Relaxed structures from a DFT study of these cases:
- a 2-atom Ti cluster on TiN(111), with a full layer of F in the places of the next N
- a single Ti adatom on TiN(111), with a full layer of F in the places of the next N
- a 3-atom Ti cluster on TiN(111), with a full layer of F in the places of the next N

They can include metastable forms and reference structures, such as a clean host or a free molecule. Learned potentials proposed many of the starting structures, and made any amorphous part.

A slab (F12N36O12Ti49), relaxed in r2SCAN+rVV10 with the first 48 atoms held:
109
Lattice="10.3475 0 0 -5.1737 8.9612 0 0 0 27.9" pbc="T T F"
O 1.725 0 2
O 6.898 0 2
O -0.862 1.494 2
O 4.311 1.494 2
O 1.725 2.987 2
O 6.898 2.987 2
O -0.862 4.481 2
O 4.311 4.481 2
O -3.449 5.974 2
O 1.725 5.974 2
O -0.862 7.468 2
O 4.311 7.468 2
Ti 3.449 0 2.95
Ti 8.623 0 2.95
Ti 0.862 1.494 2.95
Ti 6.036 1.494 2.95
Ti -1.725 2.987 2.95
Ti 3.449 2.987 2.95
Ti 0.862 4.481 2.95
Ti 6.036 4.481 2.95
Ti -1.725 5.974 2.95
Ti 3.449 5.974 2.95
Ti -4.312 7.468 2.95
Ti 0.862 7.468 2.95
N 0 0 4.17
N 5.174 0 4.17
N 2.587 1.494 4.17
N 7.761 1.494 4.17
N 0 2.987 4.17
N 5.174 2.987 4.17
N -2.587 4.481 4.17
N 2.587 4.481 4.17
N 0 5.974 4.17
N 5.174 5.974 4.17
N -2.587 7.468 4.17
N 2.587 7.468 4.17
Ti 1.725 0 5.389
Ti 6.898 0 5.389
Ti -0.862 1.494 5.389
Ti 4.311 1.494 5.389
Ti 1.725 2.987 5.389
Ti 6.898 2.987 5.389
Ti -0.862 4.481 5.389
Ti 4.311 4.481 5.389
Ti -3.449 5.974 5.389
Ti 1.725 5.974 5.389
Ti -0.862 7.468 5.389
Ti 4.311 7.468 5.389
N 3.448 -0.001 6.634
N 0.861 1.486 6.618
N 6.029 1.503 6.611
N -1.723 2.99 6.609
N 3.432 2.991 6.625
N 0.858 4.495 6.623
N 6.03 4.476 6.618
N -1.71 5.977 6.623
N 3.449 5.973 6.634
N -4.299 7.455 6.625
N 0.866 7.474 6.632
N 3.46 8.96 6.611
Ti 7.742 1.462 7.835
Ti 0.038 2.989 7.846
Ti -2.604 4.515 7.846
Ti 5.176 0.026 7.865
Ti 2.573 1.492 7.872
Ti 5.144 2.982 7.863
Ti 2.562 4.495 7.88
Ti 0.013 5.996 7.885
Ti 5.179 5.961 7.872
Ti -2.562 7.454 7.88
Ti 2.608 7.483 7.865
Ti 5.184 8.933 7.863
N 6.905 0.012 9.043
N 9.504 1.459 9.013
N 6.859 2.986 9.013
N -0.847 4.508 9.031
N 1.703 0.017 9.108
N 4.346 1.505 9.099
N 1.702 3.006 9.079
N 4.337 4.471 9.108
N 1.698 5.943 9.14
N -3.422 5.965 9.079
N -0.876 7.429 9.14
N 4.304 7.503 9.099
Ti 8.616 2.975 10.009
Ti 3.453 0.021 10.146
Ti 3.466 5.988 10.146
Ti 8.598 0.081 10.226
Ti 6.119 1.513 10.226
Ti 0.787 1.558 10.236
Ti 3.405 2.974 10.164
Ti 6.129 4.448 10.236
Ti 6.047 7.423 10.164
Ti 0.894 7.523 10.161
Ti 0.743 4.341 10.382
Ti -1.786 5.8 10.382
F 5.173 0.038 11.419
F 2.553 1.478 11.424
F 5.119 2.978 11.4
F 2.652 4.517 11.376
F 5.177 5.937 11.424
F 0.071 6.096 11.387
F -2.588 7.542 11.376
F 2.62 7.486 11.419
F 5.193 8.909 11.4
F 0.457 3.781 12.444
F -2.127 5.274 12.444
Ti -1.409 3.535 12.472
F 8.245 2.336 13.592

A slab (F12N36O12Ti49), relaxed in RPBE with the first 48 atoms held:
109
Lattice="10.3475 0 0 -5.1737 8.9612 0 0 0 27.9" pbc="T T F"
O 1.725 0 2
O 6.898 0 2
O -0.862 1.494 2
O 4.311 1.494 2
O 1.725 2.987 2
O 6.898 2.987 2
O -0.862 4.481 2
O 4.311 4.481 2
O -3.449 5.974 2
O 1.725 5.974 2
O -0.862 7.468 2
O 4.311 7.468 2
Ti 3.449 0 2.95
Ti 8.623 0 2.95
Ti 0.862 1.494 2.95
Ti 6.036 1.494 2.95
Ti -1.725 2.987 2.95
Ti 3.449 2.987 2.95
Ti 0.862 4.481 2.95
Ti 6.036 4.481 2.95
Ti -1.725 5.974 2.95
Ti 3.449 5.974 2.95
Ti -4.312 7.468 2.95
Ti 0.862 7.468 2.95
N 0 0 4.17
N 5.174 0 4.17
N 2.587 1.494 4.17
N 7.761 1.494 4.17
N 0 2.987 4.17
N 5.174 2.987 4.17
N -2.587 4.481 4.17
N 2.587 4.481 4.17
N 0 5.974 4.17
N 5.174 5.974 4.17
N -2.587 7.468 4.17
N 2.587 7.468 4.17
Ti 1.725 0 5.389
Ti 6.898 0 5.389
Ti -0.862 1.494 5.389
Ti 4.311 1.494 5.389
Ti 1.725 2.987 5.389
Ti 6.898 2.987 5.389
Ti -0.862 4.481 5.389
Ti 4.311 4.481 5.389
Ti -3.449 5.974 5.389
Ti 1.725 5.974 5.389
Ti -0.862 7.468 5.389
Ti 4.311 7.468 5.389
N 6.027 1.501 6.645
N -1.722 2.991 6.642
N 3.46 8.958 6.645
N 3.448 0 6.669
N 0.863 1.486 6.652
N 3.433 2.992 6.659
N 0.86 4.496 6.658
N 6.029 4.478 6.652
N -1.711 5.98 6.658
N 3.449 5.973 6.669
N -4.299 7.457 6.659
N 0.866 7.474 6.667
Ti 5.177 0.023 7.92
Ti 2.577 1.493 7.923
Ti 7.744 1.465 7.881
Ti 0.036 2.991 7.898
Ti 5.147 2.985 7.915
Ti -2.601 4.514 7.898
Ti 2.566 4.495 7.936
Ti 0.012 5.995 7.939
Ti 5.178 5.965 7.923
Ti -2.564 7.456 7.936
Ti 2.605 7.482 7.92
Ti 5.185 8.937 7.915
N 6.907 0.016 9.123
N -0.845 1.466 9.085
N 6.865 2.988 9.085
N -0.849 4.504 9.109
N 1.708 0.015 9.188
N 4.341 1.507 9.176
N 1.703 3.004 9.161
N 4.333 4.473 9.188
N 1.697 5.946 9.224
N -3.424 5.964 9.16
N -0.873 7.43 9.224
N 4.308 7.5 9.176
Ti 8.616 2.976 10.093
Ti 3.455 0.022 10.25
Ti 8.609 0.073 10.311
Ti 0.797 1.544 10.32
Ti 6.107 1.518 10.311
Ti 3.407 2.976 10.267
Ti 6.113 4.449 10.32
Ti 3.465 5.99 10.25
Ti 6.047 7.426 10.267
Ti 0.895 7.524 10.263
Ti 0.747 4.36 10.46
Ti -1.771 5.814 10.46
F 2.648 4.518 11.534
F -2.585 7.539 11.534
F 5.191 0.048 11.575
F 2.552 1.486 11.578
F 5.139 2.982 11.562
F 5.185 5.94 11.578
F 0.07 6.096 11.555
F 2.62 7.507 11.575
F 5.187 8.929 11.562
Ti -1.448 3.466 12.65
F 0.42 3.676 12.677
F -2.201 5.188 12.677
F 8.175 2.211 13.718

A slab (F12N36O12Ti49), relaxed in PBEsol with the first 48 atoms held:
109
Lattice="10.3475 0 0 -5.1737 8.9612 0 0 0 27.9" pbc="T T F"
O 1.725 0 2
O 6.898 0 2
O -0.862 1.494 2
O 4.311 1.494 2
O 1.725 2.987 2
O 6.898 2.987 2
O -0.862 4.481 2
O 4.311 4.481 2
O -3.449 5.974 2
O 1.725 5.974 2
O -0.862 7.468 2
O 4.311 7.468 2
Ti 3.449 0 2.95
Ti 8.623 0 2.95
Ti 0.862 1.494 2.95
Ti 6.036 1.494 2.95
Ti -1.725 2.987 2.95
Ti 3.449 2.987 2.95
Ti 0.862 4.481 2.95
Ti 6.036 4.481 2.95
Ti -1.725 5.974 2.95
Ti 3.449 5.974 2.95
Ti -4.312 7.468 2.95
Ti 0.862 7.468 2.95
N 0 0 4.17
N 5.174 0 4.17
N 2.587 1.494 4.17
N 7.761 1.494 4.17
N 0 2.987 4.17
N 5.174 2.987 4.17
N -2.587 4.481 4.17
N 2.587 4.481 4.17
N 0 5.974 4.17
N 5.174 5.974 4.17
N -2.587 7.468 4.17
N 2.587 7.468 4.17
Ti 1.725 0 5.389
Ti 6.898 0 5.389
Ti -0.862 1.494 5.389
Ti 4.311 1.494 5.389
Ti 1.725 2.987 5.389
Ti 6.898 2.987 5.389
Ti -0.862 4.481 5.389
Ti 4.311 4.481 5.389
Ti -3.449 5.974 5.389
Ti 1.725 5.974 5.389
Ti -0.862 7.468 5.389
Ti 4.311 7.468 5.389
N 0.865 1.487 6.609
N 6.029 1.499 6.6
N -1.723 2.99 6.596
N 3.435 2.992 6.611
N 0.862 4.495 6.613
N 6.029 4.48 6.609
N -1.712 5.981 6.613
N 3.449 5.973 6.622
N -4.3 7.458 6.611
N 0.864 7.47 6.621
N -1.726 8.96 6.622
N 3.458 8.958 6.6
Ti 5.179 0.018 7.844
Ti 7.745 1.466 7.812
Ti 0.033 2.992 7.822
Ti 5.154 2.983 7.838
Ti -2.599 4.511 7.822
Ti 2.599 7.481 7.844
Ti 5.18 8.942 7.838
Ti 2.58 1.498 7.85
Ti 2.568 4.489 7.861
Ti 0.006 5.985 7.864
Ti 5.181 5.97 7.85
Ti -2.57 7.456 7.861
N 6.909 0.019 9.019
N -0.846 1.465 8.99
N 6.865 2.987 8.99
N -0.85 4.501 9.004
N 1.706 0.014 9.071
N 4.341 1.506 9.061
N 1.699 3.005 9.062
N 4.332 4.471 9.07
N 1.695 5.942 9.113
N -3.421 5.961 9.062
N -0.876 7.426 9.113
N 4.308 7.5 9.061
Ti 8.619 2.98 9.955
Ti 3.452 0.024 10.11
Ti 3.415 2.976 10.127
Ti 3.468 5.989 10.11
Ti 6.044 7.433 10.127
Ti 0.897 7.527 10.122
Ti 8.617 0.046 10.158
Ti 0.809 1.522 10.164
Ti 6.078 1.512 10.159
Ti 6.087 4.449 10.164
Ti 0.757 4.378 10.315
Ti -1.761 5.832 10.315
F 2.664 4.515 11.343
F -2.595 7.552 11.343
F 5.179 0.038 11.384
F 2.556 1.487 11.386
F 5.13 2.98 11.371
F 5.183 5.944 11.386
F 0.078 6.11 11.36
F 2.617 7.491 11.384
F 5.19 8.92 11.371
Ti -1.396 3.557 12.412
F 0.461 3.789 12.372
F -2.124 5.282 12.372
F 8.256 2.354 13.519

A slab (F12N36O12Ti50, net moment 1.4 μB), relaxed in r2SCAN+rVV10 with the first 48 atoms held:
110
Lattice="10.3475 0 0 -5.1737 8.9612 0 0 0 27.9" pbc="T T F"
O 1.725 0 2
O 6.898 0 2
O -0.862 1.494 2
O 4.311 1.494 2
O 1.725 2.987 2
O 6.898 2.987 2
O -0.862 4.481 2
O 4.311 4.481 2
O -3.449 5.974 2
O 1.725 5.974 2
O -0.862 7.468 2
O 4.311 7.468 2
Ti 3.449 0 2.95
Ti 8.623 0 2.95
Ti 0.862 1.494 2.95
Ti 6.036 1.494 2.95
Ti -1.725 2.987 2.95
Ti 3.449 2.987 2.95
Ti 0.862 4.481 2.95
Ti 6.036 4.481 2.95
Ti -1.725 5.974 2.95
Ti 3.449 5.974 2.95
Ti -4.312 7.468 2.95
Ti 0.862 7.468 2.95
N 0 0 4.17
N 5.174 0 4.17
N 2.587 1.494 4.17
N 7.761 1.494 4.17
N 0 2.987 4.17
N 5.174 2.987 4.17
N -2.587 4.481 4.17
N 2.587 4.481 4.17
N 0 5.974 4.17
N 5.174 5.974 4.17
N -2.587 7.468 4.17
N 2.587 7.468 4.17
Ti 1.725 0 5.389
Ti 6.898 0 5.389
Ti -0.862 1.494 5.389
Ti 4.311 1.494 5.389
Ti 1.725 2.987 5.389
Ti 6.898 2.987 5.389
Ti -0.862 4.481 5.389
Ti 4.311 4.481 5.389
Ti -3.449 5.974 5.389
Ti 1.725 5.974 5.389
Ti -0.862 7.468 5.389
Ti 4.311 7.468 5.389
N 3.46 0.011 6.62
N 0.866 1.493 6.623
N 6.041 1.495 6.625
N 3.45 3.002 6.628
N 8.617 2.979 6.617
N 0.858 4.482 6.624
N 6.03 4.481 6.619
N -1.731 5.98 6.613
N 3.446 5.966 6.623
N 0.864 7.469 6.631
N 6.037 7.461 6.619
N 3.453 8.943 6.627
Ti 7.77 1.46 7.846
Ti -2.567 4.487 7.842
Ti -2.568 7.493 7.843
Ti 5.189 0.012 7.88
Ti 2.596 1.51 7.855
Ti -0.007 2.976 7.856
Ti 5.172 2.965 7.868
Ti 2.56 4.498 7.882
Ti -0.025 5.977 7.856
Ti 5.15 5.979 7.88
Ti 2.591 7.437 7.884
Ti -5.157 8.956 7.86
N 6.901 2.959 9.016
N -0.877 4.487 9.039
N -3.445 5.981 9.017
N 1.73 0.002 9.071
N 6.879 0.044 9.137
N 4.325 1.498 9.08
N 9.474 1.493 9.073
N 1.76 2.995 9.098
N 4.296 4.498 9.081
N 1.774 5.965 9.126
N -0.897 7.446 9.088
N 4.301 7.444 9.095
Ti 0.863 1.497 10.136
Ti 0.807 4.492 10.15
Ti 0.833 7.439 10.125
Ti 3.447 0.022 10.155
Ti 3.532 3.007 10.231
Ti 8.579 3.043 10.161
Ti 6.067 4.482 10.178
Ti -1.795 5.908 10.225
Ti 6.035 7.405 10.178
Ti 3.476 8.943 10.15
Ti 5.966 1.635 10.358
Ti 3.598 5.943 10.417
F 0.036 0.037 11.417
F 2.576 1.504 11.415
F 0.008 2.96 11.396
F 2.463 4.376 11.393
F -0.025 5.978 11.429
F 2.481 7.572 11.375
F -0.036 8.847 11.362
F 7.924 1.505 11.495
F -2.546 7.529 11.456
Ti 6.987 3.408 12.444
Ti 5.735 5.804 12.438
F 5.716 1.994 12.451
F 3.915 6.024 12.577
F 7.096 4.965 13.625

A slab (F12N36O12Ti50, net moment 1.4 μB), relaxed in r2SCAN+rVV10 with the first 48 atoms held:
110
Lattice="10.3475 0 0 -5.1737 8.9612 0 0 0 27.9" pbc="T T F"
O 1.725 0 2
O 6.898 0 2
O -0.862 1.494 2
O 4.311 1.494 2
O 1.725 2.987 2
O 6.898 2.987 2
O -0.862 4.481 2
O 4.311 4.481 2
O -3.449 5.974 2
O 1.725 5.974 2
O -0.862 7.468 2
O 4.311 7.468 2
Ti 3.449 0 2.95
Ti 8.623 0 2.95
Ti 0.862 1.494 2.95
Ti 6.036 1.494 2.95
Ti -1.725 2.987 2.95
Ti 3.449 2.987 2.95
Ti 0.862 4.481 2.95
Ti 6.036 4.481 2.95
Ti -1.725 5.974 2.95
Ti 3.449 5.974 2.95
Ti -4.312 7.468 2.95
Ti 0.862 7.468 2.95
N 0 0 4.17
N 5.174 0 4.17
N 2.587 1.494 4.17
N 7.761 1.494 4.17
N 0 2.987 4.17
N 5.174 2.987 4.17
N -2.587 4.481 4.17
N 2.587 4.481 4.17
N 0 5.974 4.17
N 5.174 5.974 4.17
N -2.587 7.468 4.17
N 2.587 7.468 4.17
Ti 1.725 0 5.389
Ti 6.898 0 5.389
Ti -0.862 1.494 5.389
Ti 4.311 1.494 5.389
Ti 1.725 2.987 5.389
Ti 6.898 2.987 5.389
Ti -0.862 4.481 5.389
Ti 4.311 4.481 5.389
Ti -3.449 5.974 5.389
Ti 1.725 5.974 5.389
Ti -0.862 7.468 5.389
Ti 4.311 7.468 5.389
N 8.631 0.003 6.613
N 0.856 1.496 6.619
N 6.032 1.503 6.617
N -1.722 2.992 6.619
N 3.431 2.994 6.628
N 0.857 4.487 6.623
N 6.035 4.476 6.625
N -1.713 5.966 6.627
N 3.449 5.972 6.63
N 0.866 7.471 6.624
N 6.04 7.453 6.62
N -1.727 8.958 6.622
Ti 7.757 1.473 7.843
Ti 5.14 2.995 7.845
Ti 5.186 8.931 7.843
Ti 5.167 0.012 7.855
Ti 2.574 1.481 7.861
Ti 0.016 3.006 7.88
Ti 2.558 4.492 7.883
Ti 7.742 4.494 7.868
Ti 0.028 5.989 7.883
Ti 5.176 5.954 7.88
Ti -2.576 7.452 7.854
Ti 2.602 7.487 7.856
N 6.911 0.01 9.039
N -0.859 1.486 9.017
N 6.872 2.999 9.016
N 4.316 1.502 9.073
N 1.709 3.007 9.094
N -0.84 4.486 9.081
N 4.358 4.475 9.137
N 1.692 5.936 9.126
N 6.896 5.959 9.079
N -0.873 7.433 9.098
N 4.31 7.508 9.088
N -3.451 8.955 9.071
Ti 3.439 6.013 10.126
Ti 0.9 7.51 10.15
Ti -1.722 8.958 10.136
Ti 8.601 0.094 10.225
Ti 0.808 1.525 10.177
Ti 6.106 1.504 10.161
Ti 3.42 2.973 10.15
Ti 8.608 2.959 10.178
Ti -1.749 5.893 10.23
Ti -4.29 7.458 10.154
Ti 0.762 4.367 10.417
Ti 6.193 4.47 10.359
F 5.146 0.006 11.396
F 2.599 1.443 11.416
F 2.73 4.52 11.375
F -0.029 6.133 11.393
F 5.094 6.062 11.362
F -2.572 7.471 11.415
F 2.603 7.487 11.429
F 5.098 2.839 11.494
F 5.207 8.895 11.456
Ti -0.427 2.586 12.437
Ti 7.219 2.697 12.444
F 6.622 4.503 12.452
F 0.672 4.053 12.577
F 8.514 1.823 13.624

A slab (F12N36O12Ti50, net moment 1.6 μB), relaxed in RPBE with the first 48 atoms held:
110
Lattice="10.3475 0 0 -5.1737 8.9612 0 0 0 27.9" pbc="T T F"
O 1.725 0 2
O 6.898 0 2
O -0.862 1.494 2
O 4.311 1.494 2
O 1.725 2.987 2
O 6.898 2.987 2
O -0.862 4.481 2
O 4.311 4.481 2
O -3.449 5.974 2
O 1.725 5.974 2
O -0.862 7.468 2
O 4.311 7.468 2
Ti 3.449 0 2.95
Ti 8.623 0 2.95
Ti 0.862 1.494 2.95
Ti 6.036 1.494 2.95
Ti -1.725 2.987 2.95
Ti 3.449 2.987 2.95
Ti 0.862 4.481 2.95
Ti 6.036 4.481 2.95
Ti -1.725 5.974 2.95
Ti 3.449 5.974 2.95
Ti -4.312 7.468 2.95
Ti 0.862 7.468 2.95
N 0 0 4.17
N 5.174 0 4.17
N 2.587 1.494 4.17
N 7.761 1.494 4.17
N 0 2.987 4.17
N 5.174 2.987 4.17
N -2.587 4.481 4.17
N 2.587 4.481 4.17
N 0 5.974 4.17
N 5.174 5.974 4.17
N -2.587 7.468 4.17
N 2.587 7.468 4.17
Ti 1.725 0 5.389
Ti 6.898 0 5.389
Ti -0.862 1.494 5.389
Ti 4.311 1.494 5.389
Ti 1.725 2.987 5.389
Ti 6.898 2.987 5.389
Ti -0.862 4.481 5.389
Ti 4.311 4.481 5.389
Ti -3.449 5.974 5.389
Ti 1.725 5.974 5.389
Ti -0.862 7.468 5.389
Ti 4.311 7.468 5.389
N 6.034 4.475 6.649
N -4.307 7.465 6.648
N 3.46 0.01 6.661
N 0.868 1.497 6.658
N 6.039 1.491 6.666
N 3.449 2.994 6.663
N 8.619 2.978 6.657
N 0.857 4.483 6.661
N -1.724 5.978 6.655
N 3.444 5.967 6.652
N 0.86 7.471 6.666
N 3.451 8.95 6.661
Ti 0.016 0.001 7.914
Ti 5.187 0.005 7.95
Ti 2.591 1.508 7.919
Ti 7.768 1.468 7.91
Ti -0.003 2.981 7.91
Ti 5.171 2.971 7.927
Ti -2.572 4.483 7.9
Ti 2.569 4.491 7.93
Ti -0.011 5.984 7.928
Ti 5.161 5.973 7.907
Ti 2.587 7.446 7.92
Ti -2.57 7.484 7.893
N 1.741 0.018 9.141
N 6.891 2.975 9.1
N 4.312 4.487 9.136
N -3.446 5.979 9.091
N 4.311 7.458 9.136
N 6.88 0.037 9.228
N 4.321 1.49 9.2
N 9.475 1.49 9.158
N 1.758 2.997 9.191
N -0.879 4.478 9.155
N 1.752 5.965 9.171
N -0.885 7.452 9.186
Ti 6.035 7.444 10.22
Ti 3.437 0.009 10.27
Ti 0.854 1.495 10.25
Ti 3.518 3.029 10.328
Ti 8.553 3.008 10.276
Ti 0.833 4.498 10.265
Ti 6.063 4.502 10.264
Ti -1.791 5.922 10.315
Ti 3.52 5.952 10.333
Ti 0.86 7.432 10.257
Ti 3.47 8.935 10.259
Ti 6.005 1.634 10.452
F -0.045 8.844 11.536
F 0.04 0.017 11.572
F 2.591 1.502 11.576
F 0 2.979 11.557
F 2.534 4.471 11.585
F -0.046 5.963 11.591
F 2.569 7.462 11.567
F 7.935 1.422 11.658
F -2.775 7.368 11.826
Ti 6.907 3.552 12.632
F 5.662 2.118 12.657
Ti 6.004 6.075 12.655
F 4.504 6.245 13.64
F -2.889 5.093 13.716

A slab (F12N36O12Ti50, net moment 1.1 μB), relaxed in PBEsol with the first 48 atoms held:
110
Lattice="10.3475 0 0 -5.1737 8.9612 0 0 0 27.9" pbc="T T F"
O 1.725 0 2
O 6.898 0 2
O -0.862 1.494 2
O 4.311 1.494 2
O 1.725 2.987 2
O 6.898 2.987 2
O -0.862 4.481 2
O 4.311 4.481 2
O -3.449 5.974 2
O 1.725 5.974 2
O -0.862 7.468 2
O 4.311 7.468 2
Ti 3.449 0 2.95
Ti 8.623 0 2.95
Ti 0.862 1.494 2.95
Ti 6.036 1.494 2.95
Ti -1.725 2.987 2.95
Ti 3.449 2.987 2.95
Ti 0.862 4.481 2.95
Ti 6.036 4.481 2.95
Ti -1.725 5.974 2.95
Ti 3.449 5.974 2.95
Ti -4.312 7.468 2.95
Ti 0.862 7.468 2.95
N 0 0 4.17
N 5.174 0 4.17
N 2.587 1.494 4.17
N 7.761 1.494 4.17
N 0 2.987 4.17
N 5.174 2.987 4.17
N -2.587 4.481 4.17
N 2.587 4.481 4.17
N 0 5.974 4.17
N 5.174 5.974 4.17
N -2.587 7.468 4.17
N 2.587 7.468 4.17
Ti 1.725 0 5.389
Ti 6.898 0 5.389
Ti -0.862 1.494 5.389
Ti 4.311 1.494 5.389
Ti 1.725 2.987 5.389
Ti 6.898 2.987 5.389
Ti -0.862 4.481 5.389
Ti 4.311 4.481 5.389
Ti -3.449 5.974 5.389
Ti 1.725 5.974 5.389
Ti -0.862 7.468 5.389
Ti 4.311 7.468 5.389
N 3.459 0.008 6.608
N 0.867 1.491 6.61
N 6.036 1.494 6.616
N 3.449 3 6.616
N 8.621 2.979 6.605
N 0.861 4.483 6.612
N 6.029 4.481 6.603
N -1.728 5.978 6.603
N 3.444 5.971 6.614
N 0.865 7.471 6.618
N 6.035 7.463 6.607
N 3.451 8.944 6.616
Ti 2.602 1.504 7.834
Ti 7.764 1.471 7.823
Ti 0 2.979 7.835
Ti 5.17 2.974 7.844
Ti -2.574 4.481 7.817
Ti -0.017 5.977 7.836
Ti 5.152 5.974 7.85
Ti -2.572 7.486 7.822
Ti -5.163 8.955 7.842
Ti 5.183 0.01 7.864
Ti 2.57 4.5 7.861
Ti 2.589 7.446 7.869
N 1.73 0.008 9.035
N 9.481 1.482 9.031
N 6.899 2.966 8.978
N -0.88 4.486 9.02
N 4.301 4.498 9.049
N -3.443 5.976 8.987
N 6.877 0.046 9.112
N 4.32 1.496 9.074
N 1.754 2.997 9.066
N 1.779 5.966 9.1
N -0.892 7.449 9.052
N 4.3 7.448 9.083
Ti 8.644 0 10.12
Ti 0.859 1.494 10.101
Ti 8.599 3.012 10.093
Ti 0.814 4.496 10.113
Ti 6.071 4.483 10.111
Ti 0.832 7.439 10.097
Ti 6.05 7.422 10.12
Ti -1.741 8.957 10.121
Ti 3.483 3.016 10.164
Ti -1.777 5.935 10.161
Ti 5.989 1.613 10.273
Ti 3.577 5.932 10.343
F 2.485 7.579 11.344
F -0.046 8.845 11.33
F 0.025 0.041 11.382
F 2.582 1.494 11.373
F 0.014 2.966 11.357
F 2.462 4.374 11.373
F -0.027 5.972 11.395
F 7.928 1.569 11.513
F -2.576 7.493 11.452
F 5.677 2.039 12.341
Ti 6.997 3.403 12.34
Ti 5.768 5.809 12.339
F 3.957 6.016 12.493
F 7.13 4.95 13.503

A slab (F12N36O12Ti51, net moment 0.8 μB), relaxed in r2SCAN+rVV10 with the first 48 atoms held:
111
Lattice="10.3475 0 0 -5.1737 8.9612 0 0 0 27.9" pbc="T T F"
O 1.725 0 2
O 6.898 0 2
O -0.862 1.494 2
O 4.311 1.494 2
O 1.725 2.987 2
O 6.898 2.987 2
O -0.862 4.481 2
O 4.311 4.481 2
O -3.449 5.974 2
O 1.725 5.974 2
O -0.862 7.468 2
O 4.311 7.468 2
Ti 3.449 0 2.95
Ti 8.623 0 2.95
Ti 0.862 1.494 2.95
Ti 6.036 1.494 2.95
Ti -1.725 2.987 2.95
Ti 3.449 2.987 2.95
Ti 0.862 4.481 2.95
Ti 6.036 4.481 2.95
Ti -1.725 5.974 2.95
Ti 3.449 5.974 2.95
Ti -4.312 7.468 2.95
Ti 0.862 7.468 2.95
N 0 0 4.17
N 5.174 0 4.17
N 2.587 1.494 4.17
N 7.761 1.494 4.17
N 0 2.987 4.17
N 5.174 2.987 4.17
N -2.587 4.481 4.17
N 2.587 4.481 4.17
N 0 5.974 4.17
N 5.174 5.974 4.17
N -2.587 7.468 4.17
N 2.587 7.468 4.17
Ti 1.725 0 5.389
Ti 6.898 0 5.389
Ti -0.862 1.494 5.389
Ti 4.311 1.494 5.389
Ti 1.725 2.987 5.389
Ti 6.898 2.987 5.389
Ti -0.862 4.481 5.389
Ti 4.311 4.481 5.389
Ti -3.449 5.974 5.389
Ti 1.725 5.974 5.389
Ti -0.862 7.468 5.389
Ti 4.311 7.468 5.389
N 3.461 0.008 6.626
N 0.862 1.493 6.624
N 6.04 1.492 6.626
N 3.447 2.994 6.622
N 8.618 2.982 6.621
N 0.85 4.487 6.627
N 6.036 4.481 6.614
N -1.725 5.979 6.626
N 3.447 5.971 6.626
N -4.304 7.465 6.621
N 0.862 7.468 6.635
N 3.45 8.948 6.627
Ti 5.188 0.004 7.893
Ti 2.59 1.506 7.865
Ti 7.766 1.463 7.857
Ti -0.013 2.983 7.862
Ti 5.173 2.981 7.855
Ti -2.58 4.484 7.856
Ti 2.557 4.492 7.856
Ti -0.011 5.985 7.893
Ti 5.169 5.976 7.861
Ti -2.563 7.489 7.855
Ti 2.583 7.451 7.889
Ti -5.164 8.952 7.861
N 6.898 2.988 9.025
N 4.31 4.479 9.031
N -3.448 5.976 9.03
N 1.742 0.005 9.075
N 6.892 0.026 9.129
N 4.318 1.481 9.09
N 9.479 1.478 9.081
N 1.71 2.999 9.078
N -0.856 4.491 9.09
N 1.753 5.969 9.128
N -0.88 7.446 9.127
N 4.298 7.468 9.086
Ti 0.862 1.49 10.141
Ti 3.49 2.995 10.143
Ti 6.023 7.428 10.143
Ti 3.45 0.001 10.181
Ti 6.022 1.609 10.247
Ti 8.586 3.024 10.151
Ti 0.858 4.481 10.181
Ti 6.039 4.48 10.235
Ti -1.813 5.908 10.244
Ti 3.557 5.933 10.245
Ti 0.863 7.466 10.179
Ti 3.455 8.954 10.18
F 0.014 0.046 11.432
F 5.18 0.006 11.441
F 2.539 1.479 11.429
F 0.038 2.949 11.423
F -0.007 5.979 11.443
F 2.586 7.461 11.444
F 7.78 1.591 11.605
F 2.661 4.409 11.586
F -2.686 7.426 11.597
Ti 7.285 3.592 12.477
Ti 4.66 3.755 12.505
Ti 6.095 6.01 12.482
F -2.667 5.226 13.474
F 4.485 5.53 13.477
F 5.845 2.606 13.552
